Relaxed structures: P63/mmc LaSeF(10-10) on P-4m2 Ga2AsP(100) [zincblende (110)]

3 cells of LaSeF(10-10) on 5 of Ga2AsP(100), with [1-21-3] along [02-1]; the film is strained by +4.8% and +0.4% in the plane and −1.8% along its normal. The learned potential PET-MAD placed the film on the substrate, for up to three pairs of terminations. DFT then relaxed up to 6 Å on each side of the interface, with the rest of the substrate held and the rest of the film rigid, and the same atoms of each slab alone.

The interface (30 As, 30 F, 60 Ga, 30 La, 30 P and 30 Se atoms), relaxed in r2SCAN+rVV10:
210
Lattice="-7.8245 5.5611 0 -3.9122 -11.1223 0 0 0 56" pbc="T T F"
As -3.912 -10.952 6.852
As -7.824 -5.391 6.852
As -3.912 -5.391 6.852
As -7.824 0.17 6.852
As -3.912 0.17 6.852
Ga -9.781 -6.575 7.587
Ga -5.869 -6.575 7.587
Ga -9.781 -1.014 7.587
Ga -5.869 -1.014 7.587
Ga -1.956 -1.014 7.587
Ga -3.906 -9.687 8.974
Ga -7.818 -4.126 8.974
Ga -3.906 -4.126 8.974
Ga -7.818 1.435 8.974
Ga -3.906 1.435 8.974
P -5.863 -8.339 9.121
P -9.775 -2.777 9.121
P -5.863 -2.777 9.121
P -1.951 -2.777 9.121
P -5.863 2.784 9.121
As -3.908 -11.084 11.013
As -7.821 -5.523 11.013
As -3.908 -5.523 11.013
As -7.821 0.038 11.013
As -3.908 0.038 11.013
Ga -5.864 -6.972 11.071
Ga -9.776 -1.411 11.071
Ga -5.864 -1.411 11.071
Ga -1.952 -1.411 11.071
Ga -5.864 4.15 11.071
Ga -3.912 -9.683 12.998
P -5.868 -8.342 12.998
Ga -7.825 -4.122 12.998
Ga -3.912 -4.122 12.998
P -9.781 -2.781 12.998
P -5.868 -2.781 12.998
P -1.956 -2.781 12.998
Ga -7.825 1.439 12.998
Ga -3.912 1.439 12.998
P -5.868 2.781 12.998
Ga -5.868 -7 14.955
As -7.824 -5.561 14.955
As -3.912 -5.561 14.955
Ga -9.781 -1.439 14.955
Ga -5.868 -1.439 14.955
Ga -1.956 -1.439 14.955
As -7.824 0 14.955
As -3.912 0 14.955
As 0 0 14.955
Ga -5.868 4.122 14.955
Ga -3.912 -9.683 16.911
P -5.868 -8.342 16.911
Ga -7.825 -4.122 16.911
Ga -3.912 -4.122 16.911
P -9.781 -2.781 16.911
P -5.868 -2.781 16.911
P -1.956 -2.781 16.911
Ga -7.825 1.439 16.911
Ga -3.912 1.439 16.911
P -5.868 2.781 16.911
Ga -5.868 -7 18.867
As -7.824 -5.561 18.867
As -3.912 -5.561 18.867
Ga -9.781 -1.439 18.867
Ga -5.868 -1.439 18.867
Ga -1.956 -1.439 18.867
As -7.824 0 18.867
As -3.912 0 18.867
As 0 0 18.867
Ga -5.868 4.122 18.867
Ga -3.912 -9.683 20.823
P -5.868 -8.342 20.823
Ga -7.825 -4.122 20.823
Ga -3.912 -4.122 20.823
P -9.781 -2.781 20.823
P -5.868 -2.781 20.823
P -1.956 -2.781 20.823
Ga -7.825 1.439 20.823
Ga -3.912 1.439 20.823
P -5.868 2.781 20.823
Ga -5.868 -7 22.779
As -7.824 -5.561 22.779
As -3.912 -5.561 22.779
Ga -9.781 -1.439 22.779
Ga -5.868 -1.439 22.779
Ga -1.956 -1.439 22.779
As -7.824 0 22.779
As -3.912 0 22.779
As 0 0 22.779
Ga -5.868 4.122 22.779
Ga -3.927 -9.699 24.737
P -5.875 -8.333 24.723
Ga -7.848 -4.11 24.727
Ga -3.892 -4.095 24.711
P -9.807 -2.776 24.739
P -5.872 -2.781 24.734
P -1.945 -2.758 24.748
Ga -3.912 1.425 24.744
Ga -7.822 1.45 24.723
P -5.859 2.791 24.76
Ga -5.868 -6.904 26.613
As -7.87 -5.551 26.713
As -3.895 -5.53 26.688
Ga -9.781 -1.44 26.706
Ga -5.86 -1.441 26.703
As -7.827 -0.024 26.653
As -3.886 -0.026 26.708
As -0.019 -0.044 26.685
Ga -1.956 -1.516 26.802
Ga -5.906 4.069 26.792
Ga -3.9 -3.754 28.31
Ga -7.774 -3.744 28.297
Ga -3.971 -9.506 28.406
Ga -3.893 1.743 28.353
Ga -7.859 1.57 28.453
P -5.861 -8.092 28.585
P -9.808 -2.674 28.748
P -5.839 -2.566 28.807
P -5.914 2.853 28.829
P -1.94 -2.679 28.891
F -4.354 -10.413 30.041
F -7.658 0.133 29.98
F -3.641 0.908 30.136
La -9.312 -1.144 31.438
La -5.64 0.652 31.383
La -5.535 -8.953 31.456
Se -4.347 -5.908 32.288
Se -8.351 -7.767 32.494
Se -10.35 -3.972 32.535
Se -6.577 -2.14 32.479
Se -8.392 1.603 32.594
Se -2.589 -0.408 32.692
La -7.475 -4.949 33.728
F -5.508 0.602 33.72
F -5.477 -8.65 33.785
La -3.496 -3.131 33.751
F -9.383 -1.2 33.787
La -7.447 4.332 33.754
F -5.479 -4.059 34.835
La -3.517 -7.724 34.868
F -9.387 -5.888 34.899
La -7.427 -0.313 34.91
La -3.547 1.532 34.895
F -1.55 -2.203 34.967
Se -4.472 -10.53 36.118
Se -6.467 -6.775 36.097
Se -2.579 -4.941 36.12
Se -8.394 -3.124 36.104
Se -4.516 -1.281 36.107
Se -6.454 2.479 36.114
F -3.527 -7.734 37.288
La -9.391 -5.885 37.342
La -5.479 -4.031 37.342
La -1.567 -2.178 37.342
F -7.439 -0.319 37.288
F -3.527 1.534 37.288
La -5.48 -8.665 38.459
F -7.437 -4.952 38.512
F -3.525 -3.099 38.512
La -9.392 -1.25 38.459
La -5.48 0.604 38.459
F -7.437 4.316 38.512
Se -8.409 -7.739 39.687
Se -4.496 -5.885 39.687
Se -10.366 -4.032 39.689
Se -6.454 -2.178 39.689
Se -2.542 -0.325 39.689
Se -8.409 1.53 39.687
F -5.483 -8.661 40.864
La -7.435 -4.958 40.918
La -3.523 -3.104 40.918
F -9.395 -1.246 40.864
F -5.483 0.608 40.864
La -7.435 4.311 40.918
La -3.524 -7.738 42.035
La -7.436 -0.323 42.035
La -3.524 1.53 42.035
F -9.393 -5.879 42.089
F -5.481 -4.025 42.089
F -1.569 -2.172 42.089
Se -4.507 -10.508 43.264
Se -6.453 -6.822 43.262
Se -2.541 -4.968 43.262
Se -8.419 -3.094 43.264
Se -4.507 -1.24 43.264
Se -6.453 2.447 43.262
F -3.526 -7.737 44.427
F -7.439 -0.322 44.427
F -3.526 1.532 44.427
La -9.389 -5.879 44.502
La -5.476 -4.026 44.502
La -1.564 -2.172 44.502
La -5.487 -8.665 45.618
La -9.399 -1.251 45.618
La -5.487 0.603 45.618
F -7.432 -4.954 45.669
F -3.52 -3.1 45.669
F -7.432 4.315 45.669
Se -8.451 -7.772 46.816
Se -4.538 -5.918 46.816
Se -10.32 -3.992 46.821
Se -6.408 -2.139 46.821
Se -2.495 -0.285 46.821
Se -8.451 1.497 46.816
La -7.446 -4.963 47.993
La -3.534 -3.11 47.993
La -7.446 4.305 47.993
F -9.402 -5.892 49.145
F -5.49 -4.038 49.145
F -1.578 -2.184 49.145

The strained slab of P63/mmc LaSeF(10-10) alone (30 F, 30 La and 30 Se atoms), relaxed in r2SCAN+rVV10:
90
Lattice="-7.8245 5.5611 0 -3.9122 -11.1223 0 0 0 33.6" pbc="T T F"
F -4.447 -8.199 7.096
F -3.804 1.425 7.526
F -7.456 -0.318 7.566
La -5.746 -8.755 8.677
La -5.562 0.587 8.772
La -9.252 -1.183 8.869
Se -4.343 -5.861 9.789
Se -10.358 -3.985 9.831
Se -8.473 -7.684 9.912
Se -6.509 -2.212 9.912
Se -2.626 -0.408 9.897
Se -8.37 1.574 9.921
F -5.516 -8.659 11.063
La -7.476 -4.937 11.126
La -3.512 -3.135 11.129
F -5.488 0.599 11.106
La -7.447 4.353 11.119
F -9.353 -1.223 11.156
La -3.555 -7.731 12.207
F -9.421 -5.844 12.301
F -5.475 -4.055 12.278
F -1.558 -2.176 12.306
La -7.408 -0.311 12.296
La -3.526 1.538 12.253
Se -4.505 -10.514 13.463
Se -6.473 -6.792 13.46
Se -2.556 -4.939 13.485
Se -8.396 -3.113 13.482
Se -4.5 -1.262 13.478
Se -6.458 2.487 13.475
F -3.525 -7.727 14.656
La -9.39 -5.878 14.709
La -5.478 -4.024 14.709
La -1.565 -2.171 14.709
F -7.437 -0.313 14.656
F -3.525 1.541 14.656
La -5.478 -8.658 15.826
La -9.39 -1.243 15.826
La -5.478 0.61 15.826
F -7.435 -4.946 15.88
F -3.523 -3.092 15.88
F -7.435 4.323 15.88
Se -8.407 -7.732 17.055
Se -4.495 -5.878 17.055
Se -10.364 -4.025 17.057
Se -6.452 -2.172 17.057
Se -2.54 -0.318 17.057
Se -8.407 1.537 17.055
F -5.481 -8.654 18.232
F -9.394 -1.239 18.232
F -5.481 0.614 18.232
La -7.434 -4.951 18.285
La -3.521 -3.098 18.285
La -7.434 4.317 18.285
La -3.522 -7.731 19.403
La -7.434 -0.317 19.403
La -3.522 1.537 19.403
F -9.391 -5.872 19.456
F -5.479 -4.019 19.456
F -1.567 -2.165 19.456
Se -4.505 -10.502 20.631
Se -6.451 -6.815 20.63
Se -2.539 -4.961 20.63
Se -8.418 -3.087 20.631
Se -4.505 -1.233 20.631
Se -6.451 2.454 20.63
F -3.525 -7.73 21.794
F -7.437 -0.315 21.794
F -3.525 1.538 21.794
La -9.387 -5.873 21.87
La -5.475 -4.019 21.87
La -1.562 -2.165 21.87
La -5.485 -8.659 22.986
F -7.43 -4.947 23.037
F -3.518 -3.093 23.037
La -9.397 -1.244 22.986
La -5.485 0.61 22.986
F -7.43 4.322 23.037
Se -8.449 -7.765 24.184
Se -4.537 -5.911 24.184
Se -10.318 -3.986 24.189
Se -6.406 -2.132 24.189
Se -2.494 -0.278 24.189
Se -8.449 1.504 24.184
La -7.445 -4.957 25.36
La -3.533 -3.103 25.36
La -7.445 4.312 25.36
F -9.4 -5.885 26.513
F -5.488 -4.031 26.513
F -1.576 -2.178 26.513

The interface (30 As, 30 F, 60 Ga, 30 La, 30 P and 30 Se atoms), relaxed in r2SCAN+rVV10:
210
Lattice="-7.8245 5.5611 0 -3.9122 -11.1223 0 0 0 56" pbc="T T F"
P -5.868 -8.175 6.889
P -9.78 -2.614 6.889
P -5.868 -2.614 6.889
P -1.956 -2.614 6.889
P -5.868 2.947 6.889
Ga -3.914 -9.314 7.43
Ga -7.826 -3.753 7.43
Ga -3.914 -3.753 7.43
Ga -7.826 1.808 7.43
Ga -3.914 1.808 7.43
Ga -5.863 -7.006 8.957
As -7.82 -5.57 9
As -3.908 -5.57 9
Ga -9.775 -1.445 8.957
Ga -5.863 -1.445 8.957
Ga -1.951 -1.445 8.957
As -7.82 -0.009 9
As -3.908 -0.009 9
Ga -5.863 4.116 8.957
As -7.82 5.553 9
Ga -3.91 -9.679 10.971
P -5.867 -8.326 10.957
Ga -7.823 -4.118 10.971
Ga -3.91 -4.118 10.971
P -9.779 -2.765 10.957
P -5.867 -2.765 10.957
P -1.955 -2.765 10.957
Ga -7.823 1.444 10.971
Ga -3.91 1.443 10.971
P -5.867 2.796 10.957
Ga -5.868 -7 12.918
As -7.824 -5.561 12.918
As -3.912 -5.561 12.918
Ga -9.781 -1.439 12.918
Ga -5.868 -1.439 12.918
Ga -1.956 -1.439 12.918
As -7.824 0 12.918
As -3.912 0 12.918
As 0 0 12.918
Ga -5.868 4.122 12.918
Ga -3.912 -9.683 14.874
P -5.868 -8.342 14.874
Ga -7.825 -4.122 14.874
Ga -3.912 -4.122 14.874
P -9.781 -2.781 14.874
P -5.868 -2.781 14.874
P -1.956 -2.781 14.874
Ga -7.825 1.439 14.874
Ga -3.912 1.439 14.874
P -5.868 2.781 14.874
Ga -5.868 -7 16.83
As -7.824 -5.561 16.83
As -3.912 -5.561 16.83
Ga -9.781 -1.439 16.83
Ga -5.868 -1.439 16.83
Ga -1.956 -1.439 16.83
As -7.824 0 16.83
As -3.912 0 16.83
As 0 0 16.83
Ga -5.868 4.122 16.83
Ga -3.912 -9.683 18.787
P -5.868 -8.342 18.787
Ga -7.825 -4.122 18.787
Ga -3.912 -4.122 18.787
P -9.781 -2.781 18.787
P -5.868 -2.781 18.787
P -1.956 -2.781 18.787
Ga -7.825 1.439 18.787
Ga -3.912 1.439 18.787
P -5.868 2.781 18.787
Ga -5.868 -7 20.743
As -7.824 -5.561 20.743
As -3.912 -5.561 20.743
Ga -9.781 -1.439 20.743
Ga -5.868 -1.439 20.743
Ga -1.956 -1.439 20.743
As -7.824 0 20.743
As -3.912 0 20.743
As 0 0 20.743
Ga -5.868 4.122 20.743
Ga -3.912 -9.683 22.699
P -5.868 -8.342 22.699
Ga -7.825 -4.122 22.699
Ga -3.912 -4.122 22.699
P -9.781 -2.781 22.699
P -5.868 -2.781 22.699
P -1.956 -2.781 22.699
Ga -7.825 1.439 22.699
Ga -3.912 1.439 22.699
P -5.868 2.781 22.699
Ga -5.883 -7.009 24.643
Ga -9.802 -1.405 24.614
Ga -5.844 -1.39 24.596
Ga -1.952 -1.422 24.638
As -11.727 -5.54 24.703
As -7.831 -5.546 24.664
As -3.939 -5.543 24.675
As -7.825 0.021 24.677
As -3.897 0.041 24.698
Ga -5.869 4.114 24.654
P -5.844 -2.741 26.541
P -5.894 -8.385 26.579
Ga -7.821 -4.014 26.566
P -9.82 -2.758 26.572
P -1.949 -2.795 26.57
P -5.844 2.771 26.616
Ga -3.906 -4.115 26.665
Ga -7.811 1.435 26.688
Ga -3.946 -9.729 26.756
Ga -3.918 1.358 26.794
Ga -9.729 -1.021 28.118
Ga -5.831 -1.043 28.131
Ga -9.765 -6.648 28.241
Ga -5.965 -6.778 28.251
Ga -1.967 -1.269 28.348
As -7.827 -5.244 28.6
As -3.955 -5.473 28.719
As -7.78 0.18 28.826
As -3.952 -10.998 28.866
As -3.896 0.089 28.947
F -6.304 -7.745 29.875
F -1.736 -2.73 29.904
F -5.581 3.543 29.992
La -7.519 3.311 31.323
La -7.385 -6.332 31.417
La -3.367 -3.99 31.421
Se -6.23 -3.236 32.285
Se -4.425 -6.882 32.478
Se -10.218 -5.117 32.45
Se -8.463 0.529 32.452
Se -2.444 -1.286 32.561
Se -4.487 2.251 32.622
La -5.408 -9.691 33.72
F -7.356 -5.998 33.743
La -9.345 -2.294 33.684
La -5.382 -0.469 33.711
F -7.389 3.266 33.67
F -3.436 -4.105 33.759
La -9.343 -6.929 34.85
La -5.401 -5.064 34.83
F -7.364 -1.391 34.802
F -3.437 -8.789 34.853
La -1.476 -3.212 34.873
F -3.436 0.471 34.922
Se -6.351 -7.87 36.077
Se -2.451 -6.027 36.064
Se -8.346 -4.115 36.055
Se -4.459 -2.274 36.081
Se -0.509 -0.419 36.073
Se -6.396 1.386 36.066
F -9.319 -6.925 37.248
F -5.407 -5.071 37.248
F -1.495 -3.217 37.248
La -3.447 -8.783 37.302
La -7.359 -1.368 37.302
La -3.447 0.485 37.302
La -7.36 -6.002 38.419
La -3.447 -4.148 38.419
La -7.36 3.266 38.419
F -5.405 -9.704 38.472
F -9.317 -2.289 38.472
F -5.405 -0.436 38.472
Se -4.421 -6.93 39.649
Se -10.289 -5.076 39.647
Se -6.376 -3.222 39.647
Se -2.464 -1.368 39.647
Se -8.334 0.485 39.649
Se -4.421 2.338 39.649
F -7.363 -5.998 40.825
F -3.451 -4.144 40.825
F -7.363 3.27 40.825
La -5.403 -9.71 40.878
La -9.315 -2.295 40.878
La -5.403 -0.441 40.878
F -3.448 -8.777 42.049
La -9.316 -6.929 41.995
La -5.404 -5.075 41.995
La -1.491 -3.221 41.995
F -7.361 -1.363 42.049
F -3.449 0.491 42.049
Se -6.387 -7.846 43.224
Se -2.475 -5.992 43.224
Se -8.333 -4.159 43.222
Se -4.421 -2.305 43.222
Se -0.508 -0.451 43.222
Se -6.387 1.423 43.224
F -9.319 -6.928 44.387
F -5.406 -5.074 44.387
F -1.494 -3.22 44.387
La -3.444 -8.778 44.462
La -7.356 -1.363 44.462
La -3.444 0.491 44.462
F -5.4 -9.706 45.629
La -7.367 -6.003 45.578
La -3.454 -4.149 45.578
F -9.312 -2.291 45.629
F -5.4 -0.437 45.629
La -7.367 3.266 45.578
Se -4.375 -6.891 46.781
Se -10.331 -5.109 46.776
Se -6.419 -3.255 46.776
Se -2.506 -1.401 46.776
Se -8.287 0.524 46.781
Se -4.375 2.378 46.781
La -5.414 -9.715 47.953
La -9.326 -2.3 47.953
La -5.414 -0.447 47.953
F -3.458 -8.79 49.105
F -7.37 -1.375 49.105
F -3.458 0.479 49.105
